Relaxed structures from a DFT study of Al on Ge's site at the 90° Shockley partial in Ge (Fd-3m)

They can include metastable forms and reference structures, such as a clean host or a free molecule. Learned potentials proposed many of the starting structures, and made any amorphous part.

The defect in the dipole's cell (AlGe575, charge -1), relaxed in r2SCAN:
576
Lattice="19.6782 -19.7375 0.0104 21.9969 19.7375 -0.0297 0 0 16.0607" pbc="T T T"
Ge 20.502 -16.857 0.015
Ge 22.783 -16.019 0.013
Ge 15.733 -13.571 0.012
Ge 22.694 -13.561 0.009
Ge 18.051 -12.739 0.013
Ge 24.972 -12.696 0.007
Ge 11.008 -10.302 0.016
Ge 18.021 -10.271 0.009
Ge 24.945 -10.255 0.003
Ge 20.343 -9.45 0.007
Ge 20.376 -6.987 0.008
Ge 27.265 -7.001 -0.006
Ge 15.732 -6.16 0.002
Ge 22.701 -6.163 0.003
Ge 29.567 -6.2 0.017
Ge 8.612 -6.145 0.009
Ge 29.627 -3.765 0.025
Ge 36.31 -3.779 -0.014
Ge 15.835 -3.69 0.002
Ge 22.81 -3.7 0.004
Ge 3.827 -2.877 0.021
Ge 18.208 -2.879 0.002
Ge 25.143 -2.877 -0.005
Ge 18.524 -0.426 0.009
Ge 1.129 0.414 0.031
Ge 20.858 0.417 -0.01
Ge 35.515 2.802 0.004
Ge 7.673 2.918 -0.005
Ge 21.155 2.87 0.001
Ge 14.358 3.02 0.016
Ge 30.635 3.575 0.024
Ge 23.503 3.7 0
Ge 37.815 3.699 -0.005
Ge 16.661 3.766 0.003
Ge 30.652 6.078 0.012
Ge 16.721 6.202 0.006
Ge 23.611 6.162 -0.001
Ge 32.999 6.929 -0.009
Ge 19.027 7.008 -0.002
Ge 25.954 6.972 0.001
Ge 25.982 9.442 -0.003
Ge 12.159 9.461 -0.014
Ge 19.046 9.456 0.001
Ge 14.458 10.262 0.023
Ge 21.35 10.283 -0.007
Ge 28.316 10.26 0.009
Ge 21.312 12.741 -0.009
Ge 28.289 12.738 -0.005
Ge 16.713 13.522 -0.015
Ge 23.617 13.565 -0.011
Ge 23.521 16.026 -0.013
Ge 18.888 16.839 -0.017
Ge 31.905 -2.945 0.113
Ge 3.495 -0.413 0.082
Ge 7.951 0.449 0.071
Ge 14.428 12.694 0.057
Ge 13.925 0.642 0.275
Al 32.493 -0.619 0.695
Ge 11.605 0.65 1.304
Ge 34.779 -0.594 1.777
Ge 11.043 3.002 1.841
Ge 12.198 -6.083 1.943
Ge 12.234 -3.578 1.874
Ge 24.346 0.403 1.938
Ge 8.716 7.069 1.937
Ge 17.043 -16.857 2.02
Ge 19.336 -16.016 2.023
Ge 19.234 -13.558 2.017
Ge 26.125 -13.526 1.998
Ge 14.501 -12.801 2.018
Ge 21.536 -12.732 2.014
Ge 14.501 -10.302 2.01
Ge 21.504 -10.274 2.011
Ge 28.378 -10.247 1.982
Ge 16.84 -9.465 2.019
Ge 30.691 -9.49 2.002
Ge 9.839 -9.439 2.025
Ge 23.806 -9.438 2.012
Ge 30.686 -7.071 2.008
Ge 16.876 -6.984 2.021
Ge 23.836 -6.986 2.011
Ge 9.844 -6.928 2.012
Ge 19.221 -6.17 2.017
Ge 26.145 -6.167 2.002
Ge 5.032 -3.688 2.034
Ge 19.33 -3.702 2.02
Ge 26.246 -3.713 2.005
Ge 35.219 -2.989 2.016
Ge 21.679 -2.875 2.009
Ge 28.557 -2.904 2.032
Ge 7.355 -2.826 2.043
Ge 14.679 -2.816 1.987
Ge 21.971 -0.42 1.99
Ge 28.821 -0.437 1.98
Ge 17.493 0.424 2.038
Ge 39.366 0.415 1.984
Ge 4.264 2.887 2.014
Ge 17.72 2.881 2.015
Ge 24.664 2.857 1.994
Ge 34.155 3.513 2.001
Ge 27.061 3.639 1.987
Ge 20.042 3.705 2.01
Ge 6.508 3.769 1.98
Ge 13.272 3.899 1.997
Ge 34.158 6.037 1.994
Ge 27.132 6.123 1.996
Ge 20.146 6.163 2.006
Ge 13.299 6.304 2.01
Ge 29.495 6.919 2.036
Ge 15.609 7.036 2.013
Ge 22.467 6.994 2.004
Ge 29.507 9.424 2.013
Ge 15.61 9.464 2.024
Ge 22.499 9.457 2.003
Ge 17.902 10.285 2.007
Ge 24.821 10.28 2.002
Ge 17.86 12.729 2.004
Ge 24.793 12.747 2
Ge 20.148 13.559 2
Ge 27.114 13.581 2.002
Ge 20.046 16.01 1.99
Ge 22.326 16.848 1.992
Ge 22.015 19.311 2.001
Ge 32.968 -6.258 2.102
Ge 32.946 -3.832 2.126
Ge 15.179 -0.385 2.084
Ge 4.67 0.435 2.088
Ge 31.689 2.741 2.116
Ge 7.085 -0.355 2.196
Ge 31.12 0.325 2.452
Ge 11.742 -0.357 3.608
Ge 35.8 0.349 3.832
Ge 11.131 -2.765 3.909
Ge 27.653 0.375 3.945
Ge 9.887 3.855 3.862
Ge 9.873 6.278 3.921
Ge 20.512 -16.851 4.03
Ge 22.79 -16.01 4.031
Ge 15.728 -13.585 4.02
Ge 22.691 -13.559 4.023
Ge 18.048 -12.75 4.023
Ge 24.978 -12.727 4.016
Ge 11.007 -10.306 4.027
Ge 18.022 -10.284 4.021
Ge 24.94 -10.283 4.014
Ge 20.343 -9.46 4.019
Ge 27.233 -9.463 3.997
Ge 13.334 -9.43 4.008
Ge 20.377 -6.998 4.019
Ge 27.237 -7.036 4.008
Ge 13.351 -6.925 3.985
Ge 29.545 -6.299 4.01
Ge 22.697 -6.167 4.016
Ge 8.682 -6.056 4.03
Ge 15.714 -6.131 4.026
Ge 29.573 -3.893 4.021
Ge 36.329 -3.775 4.036
Ge 22.803 -3.709 4.013
Ge 15.79 -3.649 4.034
Ge 8.67 -3.534 4.023
Ge 3.798 -2.886 4.03
Ge 18.185 -2.864 4.029
Ge 25.125 -2.886 4.007
Ge 3.476 -0.422 4.036
Ge 25.343 -0.429 3.993
Ge 38.194 -0.435 3.951
Ge 1.149 0.424 4.01
Ge 20.875 0.415 4.033
Ge 28.166 2.807 4.037
Ge 35.491 2.817 3.977
Ge 14.294 2.909 3.981
Ge 21.167 2.871 4.013
Ge 7.622 3.016 4.014
Ge 16.607 3.712 4.017
Ge 23.517 3.697 4.001
Ge 37.808 3.684 3.988
Ge 16.699 6.165 4.019
Ge 23.623 6.165 4.005
Ge 32.998 6.921 4.009
Ge 19.009 6.985 4.012
Ge 25.969 6.978 4
Ge 12.161 7.073 4.014
Ge 19.035 9.437 4.01
Ge 12.153 9.492 4.021
Ge 26.002 9.459 4.003
Ge 14.466 10.249 4.04
Ge 21.339 10.271 4.011
Ge 28.341 10.295 4.012
Ge 21.303 12.729 4.007
Ge 28.336 12.792 4.004
Ge 16.718 13.523 4.026
Ge 23.606 13.554 4.005
Ge 23.5 16.012 3.999
Ge 18.896 16.846 4.001
Ge 18.502 -0.41 4.085
Ge 14.036 0.446 4.063
Ge 30.607 3.582 4.142
Ge 30.642 6.084 4.085
Ge 14.446 12.67 4.069
Ge 31.801 -2.989 4.169
Ge 8.052 0.628 4.3
Ge 31.213 -0.642 4.74
Ge 10.361 0.641 5.341
Ge 28.902 -0.644 5.764
Ge 34.899 -0.451 5.945
Ge 39.366 0.41 5.949
Ge 10.922 2.983 5.87
Ge 17.018 -16.865 6.032
Ge 19.32 -16.028 6.037
Ge 19.224 -13.568 6.034
Ge 26.124 -13.51 6.038
Ge 14.552 -12.744 6.027
Ge 21.528 -12.742 6.032
Ge 14.527 -10.265 6.014
Ge 21.493 -10.285 6.03
Ge 28.386 -10.256 6
Ge 23.796 -9.458 6.022
Ge 30.685 -9.457 6.036
Ge 9.837 -9.445 6.036
Ge 16.86 -9.448 6.025
Ge 16.891 -6.978 6.022
Ge 23.817 -7.01 6.025
Ge 30.68 -7.036 6.042
Ge 9.843 -6.939 6.034
Ge 19.233 -6.167 6.025
Ge 26.121 -6.205 6.017
Ge 12.192 -6.092 6.009
Ge 26.181 -3.77 6.021
Ge 5.014 -3.709 6.027
Ge 19.343 -3.706 6.024
Ge 12.221 -3.588 5.984
Ge 28.482 -3.024 6.006
Ge 21.69 -2.875 6.022
Ge 35.171 -2.922 6.024
Ge 7.317 -2.823 6.019
Ge 21.98 -0.421 6.037
Ge 24.31 0.422 6.018
Ge 4.27 2.9 6.028
Ge 17.706 2.873 6.027
Ge 24.634 2.875 6.022
Ge 13.233 3.743 5.998
Ge 20.038 3.698 6.018
Ge 27.008 3.685 6.018
Ge 34.317 3.66 6.022
Ge 6.52 3.793 6.042
Ge 34.23 6.137 6.013
Ge 13.268 6.189 6.006
Ge 20.143 6.16 6.019
Ge 27.11 6.156 6.021
Ge 8.733 7.048 5.956
Ge 15.575 6.99 6.028
Ge 22.468 6.983 6.014
Ge 15.593 9.43 6.043
Ge 22.498 9.446 6.015
Ge 29.495 9.456 6.031
Ge 17.896 10.247 6.021
Ge 24.821 10.266 6.013
Ge 17.868 12.689 6.016
Ge 24.788 12.733 6.009
Ge 20.147 13.556 6.014
Ge 27.106 13.563 6.01
Ge 20.057 16.014 6.009
Ge 22.338 16.851 6.01
Ge 22.048 19.32 5.988
Ge 32.979 -6.262 6.083
Ge 32.95 -3.839 6.129
Ge 14.634 -2.815 6.067
Ge 6.805 -0.384 6.128
Ge 4.502 0.432 6.067
Ge 17.322 0.428 6.095
Ge 31.991 2.798 6.129
Ge 29.463 6.969 6.053
Ge 14.895 -0.347 6.202
Ge 32.617 0.385 6.433
Ge 10.23 -0.389 7.619
Ge 10.851 -2.802 7.915
Ge 27.932 0.343 7.856
Ge 36.037 0.375 7.926
Ge 9.89 3.842 7.911
Ge 20.505 -16.855 8.046
Ge 22.786 -16.017 8.044
Ge 15.734 -13.567 8.042
Ge 22.696 -13.559 8.04
Ge 18.052 -12.738 8.044
Ge 24.975 -12.692 8.037
Ge 11.007 -10.299 8.046
Ge 18.021 -10.27 8.04
Ge 24.949 -10.249 8.033
Ge 13.344 -9.456 8.024
Ge 20.343 -9.45 8.038
Ge 27.251 -9.431 8.008
Ge 13.377 -6.967 8.001
Ge 20.375 -6.987 8.038
Ge 27.271 -6.991 8.024
Ge 15.731 -6.16 8.032
Ge 22.699 -6.163 8.034
Ge 29.579 -6.189 8.046
Ge 8.612 -6.144 8.039
Ge 36.32 -3.794 8.01
Ge 8.528 -3.667 8.028
Ge 15.834 -3.69 8.033
Ge 22.805 -3.701 8.035
Ge 18.207 -2.879 8.032
Ge 25.136 -2.877 8.025
Ge 18.52 -0.426 8.041
Ge 25.511 -0.431 7.962
Ge 38.344 -0.435 7.986
Ge 20.853 0.418 8.022
Ge 28.207 2.811 7.984
Ge 35.524 2.815 8.034
Ge 7.673 2.918 8.025
Ge 21.152 2.871 8.032
Ge 14.358 3.019 8.046
Ge 23.5 3.702 8.03
Ge 37.826 3.703 8.026
Ge 16.662 3.763 8.032
Ge 30.648 6.088 8.041
Ge 16.722 6.199 8.034
Ge 23.609 6.164 8.029
Ge 9.866 6.264 7.965
Ge 32.998 6.932 8.019
Ge 12.165 7.039 8.008
Ge 19.027 7.006 8.029
Ge 25.951 6.974 8.031
Ge 25.981 9.444 8.028
Ge 12.159 9.46 8.015
Ge 19.047 9.454 8.032
Ge 21.351 10.282 8.023
Ge 28.313 10.266 8.039
Ge 21.314 12.739 8.021
Ge 28.287 12.743 8.025
Ge 16.72 13.509 8.014
Ge 23.619 13.564 8.019
Ge 23.522 16.025 8.018
Ge 18.894 16.834 8.014
Ge 29.613 -3.742 8.053
Ge 3.828 -2.877 8.052
Ge 3.5 -0.412 8.114
Ge 1.137 0.416 8.065
Ge 7.952 0.45 8.101
Ge 30.623 3.583 8.061
Ge 14.459 10.257 8.051
Ge 14.432 12.69 8.083
Ge 31.927 -2.983 8.178
Ge 13.925 0.641 8.305
Ge 32.491 -0.64 8.711
Ge 11.605 0.649 9.334
Ge 34.798 -0.63 9.763
Ge 12.234 -3.577 9.905
Ge 11.043 3.001 9.871
Ge 19.235 -13.558 10.048
Ge 26.125 -13.526 10.029
Ge 14.503 -12.798 10.049
Ge 21.537 -12.731 10.045
Ge 14.501 -10.3 10.04
Ge 21.504 -10.274 10.041
Ge 28.378 -10.247 10.012
Ge 16.84 -9.464 10.05
Ge 30.692 -9.492 10.031
Ge 23.807 -9.438 10.042
Ge 30.684 -7.073 10.039
Ge 23.836 -6.986 10.041
Ge 9.844 -6.927 10.042
Ge 19.22 -6.17 10.048
Ge 26.146 -6.167 10.033
Ge 12.198 -6.083 9.973
Ge 26.238 -3.713 10.035
Ge 35.223 -3.021 10.041
Ge 21.676 -2.875 10.04
Ge 14.679 -2.816 10.018
Ge 21.966 -0.419 10.023
Ge 28.803 -0.448 9.987
Ge 24.337 0.406 9.972
Ge 39.371 0.417 10.017
Ge 4.265 2.887 10.045
Ge 17.719 2.881 10.046
Ge 24.658 2.86 10.024
Ge 34.171 3.524 10.031
Ge 27.054 3.644 10.019
Ge 20.041 3.706 10.042
Ge 6.509 3.769 10.01
Ge 13.273 3.898 10.027
Ge 34.158 6.047 10.023
Ge 27.128 6.127 10.026
Ge 20.146 6.163 10.038
Ge 13.299 6.303 10.04
Ge 15.61 7.033 10.042
Ge 22.466 6.995 10.036
Ge 8.717 7.069 9.967
Ge 29.505 9.43 10.041
Ge 22.498 9.457 10.035
Ge 17.903 10.282 10.038
Ge 24.821 10.28 10.033
Ge 17.863 12.727 10.038
Ge 24.794 12.747 10.031
Ge 20.151 13.556 10.03
Ge 27.114 13.582 10.034
Ge 20.048 16.007 10.023
Ge 22.328 16.847 10.023
Ge 22.02 19.31 10.031
Ge 17.046 -16.856 10.052
Ge 19.339 -16.015 10.054
Ge 9.839 -9.437 10.055
Ge 16.875 -6.984 10.052
Ge 32.972 -6.279 10.129
Ge 5.033 -3.687 10.065
Ge 19.328 -3.702 10.052
Ge 28.551 -2.911 10.071
Ge 7.356 -2.826 10.074
Ge 15.178 -0.385 10.116
Ge 4.675 0.436 10.119
Ge 17.492 0.424 10.071
Ge 31.706 2.759 10.136
Ge 29.49 6.927 10.063
Ge 15.612 9.459 10.052
Ge 32.955 -3.855 10.19
Ge 7.088 -0.355 10.227
Ge 31.097 0.348 10.438
Ge 11.741 -0.357 11.639
Ge 11.13 -2.765 11.94
Ge 35.765 0.344 11.873
Ge 9.887 3.854 11.892
Ge 24.978 -12.727 12.047
Ge 24.94 -10.283 12.045
Ge 20.343 -9.46 12.049
Ge 27.233 -9.463 12.028
Ge 13.334 -9.43 12.039
Ge 20.378 -6.998 12.049
Ge 27.237 -7.036 12.039
Ge 13.351 -6.925 12.016
Ge 29.547 -6.302 12.043
Ge 22.697 -6.166 12.047
Ge 22.804 -3.708 12.043
Ge 25.127 -2.884 12.039
Ge 25.354 -0.426 12.017
Ge 38.179 -0.437 11.966
Ge 1.153 0.424 12.039
Ge 27.671 0.377 11.975
Ge 35.486 2.817 12.013
Ge 14.294 2.909 12.012
Ge 21.167 2.871 12.045
Ge 7.622 3.016 12.045
Ge 16.607 3.712 12.049
Ge 23.516 3.698 12.034
Ge 37.806 3.682 12.019
Ge 23.623 6.166 12.037
Ge 9.873 6.277 11.951
Ge 32.999 6.922 12.042
Ge 19.008 6.985 12.043
Ge 25.968 6.979 12.032
Ge 12.16 7.072 12.044
Ge 19.035 9.437 12.042
Ge 26.002 9.459 12.034
Ge 21.339 10.271 12.042
Ge 28.341 10.295 12.043
Ge 21.303 12.729 12.04
Ge 28.337 12.792 12.035
Ge 23.606 13.554 12.036
Ge 23.501 16.011 12.03
Ge 18.896 16.847 12.03
Ge 20.513 -16.851 12.061
Ge 22.791 -16.01 12.062
Ge 15.726 -13.586 12.051
Ge 22.691 -13.559 12.053
Ge 18.047 -12.752 12.053
Ge 11.006 -10.306 12.057
Ge 18.022 -10.284 12.051
Ge 8.682 -6.057 12.061
Ge 15.713 -6.131 12.057
Ge 29.575 -3.896 12.056
Ge 36.326 -3.767 12.083
Ge 15.789 -3.649 12.065
Ge 8.67 -3.535 12.054
Ge 3.798 -2.887 12.061
Ge 18.184 -2.864 12.06
Ge 3.478 -0.422 12.065
Ge 18.502 -0.41 12.118
Ge 14.035 0.446 12.094
Ge 20.874 0.416 12.067
Ge 28.166 2.813 12.065
Ge 30.64 6.087 12.102
Ge 16.698 6.166 12.05
Ge 12.153 9.49 12.051
Ge 14.468 10.24 12.066
Ge 14.45 12.659 12.1
Ge 16.716 13.527 12.056
Ge 31.807 -3.003 12.214
Ge 30.608 3.589 12.166
Ge 8.052 0.628 12.331
Ge 31.255 -0.641 12.737
Ge 10.361 0.641 13.373
Ge 28.933 -0.65 13.78
Ge 10.923 2.983 13.901
Ge 14.528 -10.264 14.044
Ge 28.384 -10.26 14.03
Ge 26.123 -6.204 14.048
Ge 12.192 -6.092 14.04
Ge 26.189 -3.767 14.05
Ge 12.221 -3.588 14.015
Ge 28.493 -3.029 14.045
Ge 7.316 -2.823 14.05
Ge 34.861 -0.438 13.989
Ge 24.326 0.42 14.049
Ge 39.357 0.409 13.971
Ge 13.233 3.744 14.028
Ge 20.038 3.698 14.05
Ge 34.233 6.137 14.045
Ge 13.267 6.19 14.037
Ge 8.731 7.046 13.986
Ge 22.469 6.983 14.046
Ge 22.498 9.446 14.046
Ge 24.821 10.265 14.044
Ge 24.788 12.733 14.04
Ge 20.145 13.558 14.044
Ge 27.106 13.561 14.041
Ge 20.054 16.016 14.042
Ge 22.337 16.852 14.038
Ge 22.042 19.32 14.009
Ge 17.014 -16.866 14.063
Ge 19.317 -16.03 14.066
Ge 19.223 -13.569 14.065
Ge 26.122 -13.511 14.069
Ge 14.552 -12.742 14.058
Ge 21.527 -12.743 14.063
Ge 21.492 -10.286 14.06
Ge 23.795 -9.458 14.052
Ge 30.683 -9.461 14.066
Ge 9.838 -9.447 14.068
Ge 16.861 -9.447 14.056
Ge 16.892 -6.977 14.053
Ge 23.818 -7.01 14.054
Ge 30.678 -7.042 14.075
Ge 9.844 -6.94 14.065
Ge 32.98 -6.277 14.107
Ge 19.234 -6.167 14.055
Ge 5.014 -3.71 14.058
Ge 19.345 -3.705 14.054
Ge 21.693 -2.874 14.053
Ge 35.15 -2.912 14.061
Ge 14.633 -2.815 14.098
Ge 21.99 -0.421 14.066
Ge 4.501 0.431 14.098
Ge 17.321 0.429 14.126
Ge 31.989 2.797 14.13
Ge 4.27 2.899 14.058
Ge 17.706 2.874 14.059
Ge 24.639 2.874 14.052
Ge 27.012 3.683 14.052
Ge 34.31 3.663 14.055
Ge 6.519 3.792 14.073
Ge 20.143 6.16 14.05
Ge 27.113 6.153 14.051
Ge 15.574 6.992 14.059
Ge 29.467 6.961 14.084
Ge 15.592 9.432 14.076
Ge 29.497 9.45 14.059
Ge 17.894 10.252 14.051
Ge 17.864 12.695 14.051
Ge 32.943 -3.865 14.177
Ge 6.804 -0.385 14.159
Ge 14.895 -0.346 14.233
Ge 32.575 0.401 14.476
Ge 10.229 -0.39 15.651
Ge 10.851 -2.803 15.946
Ge 27.964 0.337 15.889
Ge 9.889 3.843 15.942
Ge 27.245 -9.438 16.038
Ge 13.378 -6.968 16.031
Ge 25.534 -0.433 15.991
Ge 38.34 -0.431 16.007
Ge 36.032 0.359 15.974
Ge 28.219 2.808 16.013
Ge 9.866 6.265 15.995
Ge 12.164 7.04 16.039
Ge 13.345 -9.457 16.055
Ge 8.528 -3.668 16.058
